Relaxed point defects in MoNiB (Pnma)

Each is one defect in a periodic cell, named by the atoms that it adds and removes. Nearby atoms may have rearranged, and its site needn't be the most stable one. Unless it was free, the lattice is the bulk crystal's, which may come from another functional.

One interstitial H atom (B8HMo8Ni8), relaxed in r2SCAN with the lattice free:
25
Lattice="0 6.5091 0 5.7276 -9.7636 -0.0126 0.0149 9.7636 -6.6328" pbc="T T T"
Ni 0.891 10.575 -6.25
Ni 0.884 13.829 -6.261
B 4.467 7.32 -5.779
B 4.426 4.066 -5.692
Mo 2.744 5.7 -5.526
Mo 2.744 8.94 -5.526
Mo 5.602 -0.826 -4.457
Mo 5.602 2.449 -4.457
B 1.602 4.066 -4.184
B 1.607 7.32 -4.192
Ni 3.743 0.811 -3.709
Ni 3.717 4.066 -3.692
Ni 2.071 2.429 -2.957
Ni 2.071 5.702 -2.957
B 4.196 -0.831 -2.499
B 4.196 2.453 -2.499
Mo 0.226 4.066 -2.23
Mo 0.206 7.32 -2.215
Mo 3.037 -2.443 -1.13
Mo 3.044 0.811 -1.134
B 1.344 -0.806 -0.875
B 1.344 2.428 -0.875
H 4.939 -5.698 -0.642
Ni 4.924 -7.371 -0.403
Ni 4.924 -4.025 -0.403
